Relaxed surfaces of ZnAgF4 (Pc)

Miller indices refer to the conventional cell with roughly a = 11.6 Å, b = 4.8 Å, c = 5.7 Å, beta = 82.0°. A slab's termination, or an adsorbate's site, needn't be the most stable one. Unless it was free, the lattice is the bulk crystal's, which may come from another functional.

A (111) slab (12 Ag, 48 F and 12 Zn atoms), relaxed in r2SCAN with the first 27 atoms held:
72
Lattice="7.4134 0 0 -3.1041 11.3785 0 0 0 25.333" pbc="T T F"
F 5.255 4.239 10.844
F -0.806 8.712 10.768
F 0.867 2.85 10.996
F 0.45 5.839 11.368
F 0.322 11.158 11.649
Zn -1.533 10.356 11.738
Zn 2.107 10.338 11.813
F 6.112 0.883 11.925
F 1.658 8.373 12.144
F 4.044 9.62 12.081
F 3.486 2.553 12.2
Zn 3.567 7.628 12.339
Zn -0.193 7.614 12.398
F 5.387 6.892 12.466
F 3.081 5.546 12.56
Ag 1.254 4.547 12.88
Ag 4.948 4.543 12.895
F 1.341 0.592 13.103
F -0.608 3.65 13.231
F -0.852 9.296 13.398
Ag 3.268 1.196 13.797
F 2.073 10.624 13.814
Ag 6.888 1.173 13.893
F 0.342 6.526 13.948
F 3.384 7.833 14.337
F 2.032 3.359 14.412
F 5.057 1.97 14.565
F 2.374 9.478 7.319
F 3.612 6.589 7.826
F 6.742 0.467 7.957
F -0.066 10.354 8.325
Zn 1.869 11.048 8.329
F 2.039 1.538 8.381
F -2.349 9.196 8.355
Zn -2.004 11.205 8.385
Zn 3.08 8.3 8.681
F -0.464 3.579 8.753
F -1.166 6.439 8.809
F 1.129 7.519 8.822
Zn -0.59 8.436 8.859
Ag 0.647 5.339 9.072
Ag 4.421 5.394 9.29
F 4.646 1.358 9.409
F 2.527 4.472 9.402
F 2.406 9.969 9.894
Ag 6.516 2.122 10.2
F 0.912 0.079 10.305
Ag 2.741 2.057 10.282
F 3.632 7.448 10.353
F 4.727 5.15 14.893
Zn 2.63 9.42 15.378
Zn -1.11 9.56 15.408
F 4.454 10.295 15.424
F -0.251 11.358 15.363
F 0.766 8.706 15.68
F 0.314 1.707 15.76
F -1.627 7.679 15.842
Zn 3.892 6.594 15.937
Zn 0.185 6.807 15.851
F 1.794 5.664 16.089
Ag 1.175 3.57 16.279
F 3.167 8.137 16.828
F 2.263 10.942 17.078
F -0.621 5.604 17.166
F 3.975 5.175 17.403
Ag 0.114 0.169 17.488
F -0.749 10.193 17.498
Ag 3.612 0.421 17.608
Ag 5.585 4.002 17.562
F 4.618 2.172 17.837
F -0.057 3.117 17.967
F 1.939 1.328 18.112

A (010) slab (12 Ag, 48 F and 12 Zn atoms), relaxed in r2SCAN with the first 32 atoms held:
72
Lattice="5.5735 0 0 1.4447 11.048 0 0 0 28.5425" pbc="T T F"
F 3.002 4.855 11.43
F 2.455 7.846 11.421
F 6.246 10.492 11.548
F 3.041 2.029 11.566
F 5.828 2.029 12.088
F 3.46 10.492 12.107
F 5.789 4.855 12.225
F 5.242 7.846 12.233
Zn 1.83 1.273 12.998
Ag 4.074 3.919 12.984
Ag 1.445 6.953 13.039
Zn 5.137 9.816 13.09
F 2.276 3.167 13.856
F 3.197 6.167 13.858
F 3.572 0.64 13.951
F 6.703 9.131 14.064
F 3.916 9.131 14.478
F 0.785 0.64 14.592
F 5.063 3.167 14.686
F 5.984 6.167 14.684
Zn 4.617 1.273 15.544
Ag 4.231 6.953 15.503
Zn 2.351 9.816 15.453
Ag 1.287 3.919 15.559
F 3.002 4.855 16.318
F 2.455 7.846 16.309
F 6.246 10.492 16.436
F 3.041 2.029 16.454
F 5.828 2.029 16.976
F 3.46 10.492 16.995
F 5.789 4.855 17.113
F 5.242 7.846 17.121
F 1.035 5.646 6.768
F 5.387 8.463 6.982
F 0.59 2.468 7.114
F 3.598 10.895 7.179
Ag 1.343 7.403 7.864
Ag 5.746 4.266 8.05
Zn 1.821 1.41 8.222
Zn 4.962 9.924 8.168
F 2.875 6.52 8.897
F 3.692 0.676 9.02
F 2.33 3.113 9.047
F 6.738 9.167 9.063
F 5.585 5.875 9.412
F 3.905 9.17 9.612
F 0.803 0.611 9.737
F 5.127 3.115 9.746
Ag 4.15 6.921 10.527
Zn 4.626 1.306 10.646
Zn 2.328 9.799 10.605
Ag 1.336 3.847 10.742
Ag 4.123 3.847 17.801
Zn 1.839 1.306 17.897
Zn 5.115 9.799 17.937
Ag 1.364 6.921 18.015
F 3.59 0.611 18.806
F 2.34 3.115 18.796
F 6.691 9.17 18.932
F 2.798 5.874 19.132
F 0.905 0.676 19.523
F 5.117 3.113 19.496
F 3.951 9.167 19.48
F 5.662 6.521 19.645
Zn 4.608 1.41 20.321
Zn 2.175 9.924 20.374
Ag 2.959 4.266 20.492
Ag 4.13 7.403 20.678
F 3.377 2.468 21.429
F 6.385 10.895 21.364
F 2.601 8.463 21.561
F 3.823 5.646 21.774
